Relaxed point defects in CaNbO4 (P21/c)

Each is one defect in a periodic cell, named by the atoms that it adds and removes. Nearby atoms may have rearranged, and its site needn't be the most stable one. Unless it was free, the lattice is the bulk crystal's, which may come from another functional.

O in place of one Nb atom (Ca16Nb15O65, charge -1, atomic moments summing to 1.7 μB), loosely relaxed in r2SCAN:
96
Lattice="0 11.4089 0 10.1917 5.7045 0.1424 1.3977 5.7045 -11.2193" pbc="T T T"
O 8.973 9.927 -10.94
O 9.083 15.613 -10.903
O 9.438 18.623 -10.895
O 9.501 12.858 -10.835
O 1.608 11.451 -10.54
O 11.395 22.08 -10.353
Ca 5.057 8.666 -9.958
O 5.47 11.064 -10.036
Nb 3.505 11.403 -9.963
Ca 7.605 11.499 -9.774
Ca 5.078 14.416 -9.848
O 5.7 16.56 -9.759
O 2.42 17.015 -9.743
Ca 7.714 17.239 -9.747
Nb 9.172 14.222 -9.581
Nb 9.213 19.955 -9.573
O 7.28 13.83 -9.546
O 7.252 19.618 -9.479
O 11.188 14.339 -8.837
O 11.031 19.995 -8.842
O 3.547 12.857 -8.654
O 2.726 16.283 -8.738
O 3.924 7.446 -8.48
O 3.458 10.101 -8.549
O 8.669 10.019 -8.116
O 9.095 12.778 -8.072
O 8.747 15.665 -8.104
O 9.059 18.453 -8.086
O 1.205 8.581 -7.674
O 1.222 14.102 -7.662
Ca 4.851 16.992 -7.665
O 4.973 14.678 -7.505
Nb 3.364 8.556 -7.098
Nb 3.105 14.203 -7.089
Ca 7.28 8.395 -6.993
Ca 7.19 14.16 -7.021
Ca 4.705 11.308 -6.866
Nb 8.844 11.414 -6.771
Nb 8.869 17.096 -6.767
O 6.887 11.851 -6.744
O 6.901 17.439 -6.746
O 5.188 9.067 -6.623
O 10.668 11.264 -6.121
O 10.651 17.036 -6.029
O 3.02 15.701 -5.948
O 3.282 7.204 -5.759
O 2.854 10.067 -5.826
O 3.409 12.939 -5.763
O 8.256 9.955 -5.315
O 8.699 12.892 -5.278
O 8.273 15.647 -5.335
O 8.644 18.614 -5.292
O 0.936 5.791 -4.982
O 0.906 11.688 -4.911
Nb 2.824 5.718 -4.353
O 4.738 11.091 -4.357
Ca 6.863 5.843 -4.264
Nb 2.775 11.353 -4.27
O 4.746 5.306 -4.23
Ca 6.889 11.559 -4.172
Ca 4.403 8.732 -4.117
Nb 8.481 8.567 -3.967
Nb 8.477 14.263 -3.988
Ca 4.346 14.419 -4.034
O 6.521 13.883 -3.939
O 6.552 8.141 -3.773
O 10.28 8.692 -3.265
O 10.276 14.406 -3.281
O 2.529 4.343 -3.076
O 2.984 7.1 -3.023
O 2.549 10.012 -2.989
O 2.878 12.87 -3.048
O 7.927 10.019 -2.51
O 8.304 12.768 -2.48
O 7.879 15.717 -2.518
O 8.411 7.03 -2.448
O 0.469 2.685 -2.102
O 0.497 8.458 -2.122
O 4.398 3.245 -1.602
Nb 2.372 2.819 -1.549
Nb 2.381 8.527 -1.501
O 4.375 8.895 -1.538
Ca 4.012 5.545 -1.386
Ca 6.523 8.45 -1.366
Ca 6.528 14.081 -1.371
Nb 8.109 5.693 -1.184
Nb 8.147 11.405 -1.164
O 6.215 6.124 -1.037
O 6.199 11.733 -1
Ca 3.895 11.193 -0.8
O 9.975 11.253 -0.483
O 10.004 16.857 -0.4
O 2.23 4.245 -0.239
O 2.596 7.044 -0.239
O 2.634 12.965 -0.242
O 2.226 9.718 -0.138

O in place of one Nb atom (Ca16Nb15O65, charge -3), loosely relaxed in r2SCAN:
96
Lattice="0 11.4089 0 10.1917 5.7045 0.1424 1.3977 5.7045 -11.2193" pbc="T T T"
O 8.935 9.924 -10.918
O 9.457 12.869 -10.879
O 9.074 15.623 -10.928
O 9.43 18.621 -10.894
O 1.66 11.544 -10.572
O 5.503 11.038 -10.09
Nb 3.552 11.431 -9.982
Ca 5.043 8.667 -9.95
O 11.285 10.913 -9.89
Ca 7.618 11.557 -9.816
Ca 5.027 14.526 -9.849
O 5.735 16.626 -9.837
Ca 7.738 17.223 -9.771
Nb 9.249 14.24 -9.57
Nb 9.165 19.95 -9.562
O 7.286 13.859 -9.537
O 7.219 19.582 -9.485
O 2.229 5.466 -9.351
O 11.054 14.372 -8.86
O 3.062 15.706 -8.862
O 10.952 19.974 -8.805
O 3.46 10.09 -8.61
O 3.632 12.832 -8.648
O 3.913 7.445 -8.489
O 8.592 10.003 -8.11
O 9.058 12.749 -8.075
O 8.693 15.678 -8.1
O 8.998 18.449 -8.069
Ca 4.821 16.983 -7.753
O 1.278 8.525 -7.678
O 1.204 14.032 -7.654
O 5.035 14.679 -7.457
Nb 3.225 8.539 -7.151
Nb 3.108 14.294 -7.164
Ca 7.202 14.14 -7.067
Ca 7.193 8.384 -6.979
Ca 4.682 11.311 -6.889
Nb 8.807 11.396 -6.771
Nb 8.814 17.086 -6.754
O 5.134 9.087 -6.662
O 6.868 11.852 -6.693
O 6.849 17.437 -6.702
O 10.623 11.2 -6.105
O 10.596 17.028 -6.013
O 3.035 15.712 -5.918
O 3.31 7.212 -5.761
O 2.858 10.097 -5.837
O 3.351 12.965 -5.813
O 8.615 7.197 -5.28
O 8.211 9.935 -5.3
O 8.7 12.882 -5.274
O 8.247 15.632 -5.32
O 0.938 5.801 -4.997
O 0.869 11.718 -4.907
Nb 2.83 5.734 -4.371
O 4.745 11.15 -4.373
Nb 2.764 11.392 -4.324
O 4.749 5.296 -4.163
Ca 6.877 5.809 -4.158
Ca 4.423 8.765 -4.197
Ca 6.888 11.572 -4.157
Ca 4.339 14.409 -4.079
Nb 8.502 14.254 -3.979
Nb 8.461 8.547 -3.948
O 6.534 13.903 -3.88
O 6.544 8.109 -3.75
O 10.268 8.722 -3.266
O 10.333 14.351 -3.334
O 2.514 4.369 -3.081
O 2.849 12.891 -3.062
O 3.003 7.121 -3.05
O 2.575 10.036 -3.049
O 7.914 10.008 -2.501
O 8.344 12.749 -2.494
O 8.02 15.679 -2.475
O 8.466 6.99 -2.447
O 0.54 8.484 -2.152
O 0.456 2.735 -2.094
Nb 2.369 2.842 -1.567
O 4.401 3.23 -1.638
O 4.42 8.941 -1.598
Nb 2.438 8.566 -1.545
Ca 4.058 5.548 -1.432
Ca 6.551 14.114 -1.387
Ca 6.546 8.388 -1.339
Nb 8.156 11.4 -1.164
Nb 8.248 5.666 -1.118
O 6.273 6.044 -1.107
O 6.215 11.779 -1.048
Ca 3.931 11.247 -0.858
O 9.99 11.286 -0.495
O 2.246 4.278 -0.273
O 2.251 9.819 -0.255
O 2.616 12.99 -0.255
O 2.675 7.107 -0.243
O 9.99 16.757 -0.18

O in place of one Nb atom (Ca16Nb15O65, charge -5, atomic moments summing to 1.7 μB), loosely relaxed in r2SCAN:
96
Lattice="0 11.4089 0 10.1917 5.7045 0.1424 1.3977 5.7045 -11.2193" pbc="T T T"
O 9.175 21.377 -10.956
O 9.558 12.858 -10.909
O 9.055 15.625 -10.937
O 9.467 18.624 -10.897
O 1.664 11.541 -10.569
O 5.5 10.997 -10.082
Ca 5.046 8.663 -9.961
Nb 3.566 11.414 -9.974
Ca 7.64 11.531 -9.982
Ca 5.011 14.475 -9.797
O 5.767 16.56 -9.785
Ca 7.744 17.259 -9.795
O 11.412 11.043 -9.67
O 7.308 13.812 -9.574
Nb 9.242 14.234 -9.6
O 7.26 19.668 -9.634
Nb 9.228 19.983 -9.583
O 1.771 6.312 -9.329
O 11.03 14.481 -8.854
O 10.961 19.958 -8.752
O 3.447 10.061 -8.605
O 3.737 12.776 -8.617
O 3.271 15.508 -8.595
O 4.09 7.42 -8.421
O 8.614 10.012 -8.142
O 9.098 12.758 -8.098
O 8.64 15.702 -8.12
O 8.942 18.472 -8.102
O 1.341 8.471 -7.735
Ca 4.849 16.895 -7.681
O 1.186 13.833 -7.626
Nb 3.116 14.342 -7.194
Nb 3.274 8.529 -7.145
Ca 7.193 8.428 -6.978
Ca 7.272 14.098 -7.019
O 5.146 14.522 -7.015
Ca 4.669 11.367 -6.866
Nb 8.825 11.402 -6.789
Nb 8.766 17.106 -6.768
O 6.893 11.804 -6.698
O 6.829 17.503 -6.675
O 5.142 9.14 -6.648
O 10.638 11.259 -6.095
O 10.551 16.969 -6.03
O 2.915 4.221 -5.803
O 3.302 7.176 -5.774
O 2.855 10.023 -5.801
O 3.24 12.838 -5.78
O 8.64 7.233 -5.311
O 8.264 9.964 -5.322
O 8.68 12.919 -5.299
O 8.205 15.655 -5.327
O 0.911 5.832 -4.957
O 0.781 11.572 -4.883
Nb 2.83 5.707 -4.363
Nb 2.722 11.417 -4.354
O 4.727 11.159 -4.341
O 4.738 5.246 -4.22
Ca 4.372 8.806 -4.198
Ca 6.884 11.552 -4.176
Ca 4.343 14.348 -4.198
Ca 6.841 5.853 -4.121
Nb 8.45 8.557 -3.96
Nb 8.46 14.286 -3.964
O 6.496 8.201 -3.884
O 6.524 13.844 -3.862
O 10.255 8.729 -3.257
O 10.284 14.376 -3.309
O 2.804 12.896 -3.063
O 2.487 4.406 -3.02
O 3.058 7.122 -3.049
O 2.556 10.043 -3.03
O 8.286 7.088 -2.513
O 7.896 10.033 -2.515
O 8.349 12.76 -2.488
O 7.884 15.713 -2.543
O 0.568 8.351 -2.187
O 0.437 2.772 -2.076
O 4.38 3.21 -1.659
Nb 2.37 2.82 -1.573
O 4.412 8.984 -1.591
Nb 2.446 8.577 -1.547
Ca 4.038 5.539 -1.427
Ca 6.516 8.303 -1.377
Ca 6.53 14.166 -1.374
Nb 8.459 5.673 -1.187
Nb 8.143 11.413 -1.168
O 10.195 16.878 -1.167
O 6.131 6.084 -1.079
O 6.205 11.811 -1.024
Ca 3.91 11.218 -0.822
O 9.985 11.277 -0.493
O 2.234 4.244 -0.25
O 2.672 7.094 -0.238
O 2.242 9.771 -0.197
O 2.626 12.978 -0.24

O in place of one Nb atom (Ca16Nb15O65, charge -2, atomic moments summing to 0.9 μB), loosely relaxed in r2SCAN:
96
Lattice="0 11.4089 0 10.1917 5.7045 0.1424 1.3977 5.7045 -11.2193" pbc="T T T"
O 8.963 9.931 -10.931
O 9.446 12.859 -10.883
O 9.066 15.62 -10.919
O 9.435 18.625 -10.892
O 1.628 11.495 -10.566
O 11.354 22.168 -10.287
O 5.483 11.066 -10.035
Nb 3.513 11.41 -9.968
Ca 5.054 8.675 -9.941
Ca 5.13 14.42 -9.851
Ca 7.617 11.542 -9.774
O 5.683 16.58 -9.75
O 2.454 17.007 -9.735
Ca 7.711 17.217 -9.741
Nb 9.274 14.234 -9.572
Nb 9.196 19.953 -9.564
O 7.311 13.846 -9.497
O 7.242 19.598 -9.485
O 11.083 14.375 -8.879
O 11.025 19.996 -8.845
O 3.568 12.883 -8.682
O 2.669 16.329 -8.669
O 3.443 10.118 -8.557
O 3.92 7.455 -8.493
O 8.643 10.007 -8.111
O 9.103 12.751 -8.075
O 8.724 15.68 -8.097
O 9.047 18.457 -8.079
O 1.284 8.518 -7.691
O 1.236 14.08 -7.673
Ca 4.84 17.02 -7.639
O 4.976 14.702 -7.509
Nb 3.219 8.524 -7.145
Nb 3.12 14.194 -7.1
Ca 7.201 14.156 -7.062
Ca 7.231 8.392 -6.988
Ca 4.718 11.247 -6.865
Nb 8.839 11.407 -6.772
Nb 8.873 17.092 -6.762
O 5.148 9.048 -6.657
O 6.886 11.854 -6.734
O 6.898 17.434 -6.724
O 10.65 11.218 -6.099
O 10.656 17.042 -6.025
O 3.015 15.672 -5.931
O 3.31 7.171 -5.779
O 2.867 10.037 -5.777
O 3.429 12.917 -5.785
O 8.642 7.206 -5.288
O 8.224 9.948 -5.311
O 8.703 12.881 -5.274
O 8.284 15.644 -5.326
O 0.94 5.789 -4.976
O 0.914 11.72 -4.91
Nb 2.833 5.726 -4.365
O 4.753 11.108 -4.336
Nb 2.782 11.348 -4.272
O 4.753 5.285 -4.233
Ca 6.869 5.829 -4.245
Ca 4.419 8.734 -4.208
Ca 6.895 11.569 -4.167
Nb 8.469 8.564 -3.967
Nb 8.489 14.256 -3.986
Ca 4.345 14.41 -4.041
O 6.527 13.893 -3.926
O 6.547 8.123 -3.765
O 10.271 8.717 -3.264
O 10.299 14.381 -3.296
O 2.536 4.361 -3.067
O 2.857 12.887 -3.062
O 3.015 7.119 -3.045
O 2.566 10.036 -2.958
O 8.427 7.011 -2.464
O 7.909 10.016 -2.508
O 8.305 12.759 -2.481
O 7.919 15.699 -2.509
O 0.459 2.714 -2.098
O 0.521 8.446 -2.134
Nb 2.368 2.824 -1.555
O 4.398 3.231 -1.61
Nb 2.405 8.531 -1.497
O 4.387 8.912 -1.491
Ca 4.013 5.535 -1.405
Ca 6.533 14.084 -1.372
Ca 6.529 8.436 -1.342
Nb 8.112 5.695 -1.18
Nb 8.139 11.397 -1.156
O 6.204 6.089 -1.101
O 6.191 11.752 -0.998
Ca 3.889 11.2 -0.786
O 9.98 11.273 -0.502
O 9.997 16.855 -0.364
O 2.625 7.034 -0.26
O 2.239 4.249 -0.241
O 2.625 12.972 -0.245
O 2.214 9.701 -0.119

O in place of one Nb atom (Ca16Nb15O65, charge -6, atomic moments summing to 0.8 μB), loosely relaxed in r2SCAN:
96
Lattice="0 11.4089 0 10.1917 5.7045 0.1424 1.3977 5.7045 -11.2193" pbc="T T T"
O 9.537 12.968 -10.959
O 9.07 15.695 -10.898
O 9.491 18.631 -10.864
O 1.711 11.545 -10.58
O 10.418 10.722 -9.977
O 5.519 10.995 -9.999
Nb 3.595 11.43 -9.952
Ca 7.635 11.565 -9.968
Ca 5.068 8.662 -9.796
Ca 5.03 14.521 -9.774
Ca 7.77 17.329 -9.753
O 5.783 16.609 -9.747
O 7.29 13.855 -9.57
Nb 9.229 14.261 -9.591
Nb 9.263 20.083 -9.602
O 7.284 19.66 -9.502
O 11.194 11.343 -9.127
O 11.021 14.434 -8.84
O 11.038 19.963 -8.798
O 3.37 10.087 -8.605
O 3.813 12.803 -8.609
O 3.277 15.546 -8.577
O 3.786 7.347 -8.517
O 8.621 10.03 -8.104
O 9.037 12.783 -8.092
O 8.657 15.724 -8.101
O 9.029 18.506 -8.077
O 1.244 8.546 -7.661
O 1.251 13.714 -7.701
Ca 4.839 16.961 -7.661
Nb 3.202 8.501 -7.172
Nb 3.115 14.351 -7.207
Ca 7.273 8.462 -6.951
Ca 7.275 14.118 -6.98
O 5.149 14.588 -6.987
O 5.156 9.056 -6.924
Ca 4.702 11.317 -6.881
Nb 8.863 11.427 -6.765
Nb 8.808 17.144 -6.771
O 6.866 17.545 -6.695
O 6.912 11.79 -6.626
O 10.689 11.336 -6.097
O 10.606 16.967 -6.043
O 2.877 4.194 -5.778
O 3.366 7.166 -5.785
O 2.926 9.983 -5.79
O 3.291 12.82 -5.797
O 8.688 7.224 -5.272
O 8.37 9.97 -5.274
O 8.725 12.952 -5.293
O 8.229 15.679 -5.325
O 0.931 5.889 -4.942
O 0.854 11.545 -4.896
Nb 2.851 5.709 -4.359
O 4.78 11.116 -4.367
Nb 2.781 11.426 -4.351
Ca 4.381 14.36 -4.263
O 4.759 5.25 -4.243
Ca 4.381 8.786 -4.197
Ca 6.946 11.54 -4.168
Ca 6.876 5.878 -4.093
Nb 8.479 14.328 -3.955
O 6.524 8.246 -3.916
Nb 8.505 8.533 -3.9
O 6.543 13.833 -3.92
O 10.302 14.405 -3.292
O 10.319 8.682 -3.208
O 3.095 7.139 -3.052
O 2.875 12.892 -3.064
O 2.468 4.457 -3
O 2.586 10.047 -3.032
O 7.866 15.739 -2.577
O 8.285 7.083 -2.48
O 7.957 10.042 -2.477
O 8.35 12.779 -2.48
O 0.609 8.335 -2.192
O 0.538 2.722 -2.041
O 4.417 14.684 -1.795
Nb 2.472 2.848 -1.557
O 4.434 9.01 -1.591
Nb 2.479 8.589 -1.541
Ca 6.516 14.11 -1.472
Ca 4.066 5.575 -1.43
Ca 6.556 8.351 -1.364
O 10.159 16.798 -1.254
Nb 8.436 5.628 -1.076
O 6.106 6.196 -1.072
Nb 8.167 11.443 -1.132
O 6.212 11.813 -1.017
Ca 3.96 11.213 -0.789
O 10.029 11.296 -0.505
O 2.322 4.259 -0.23
O 2.712 7.111 -0.228
O 2.266 9.792 -0.196
O 2.792 13.023 -0.222
O 7.374 15.53 0.052
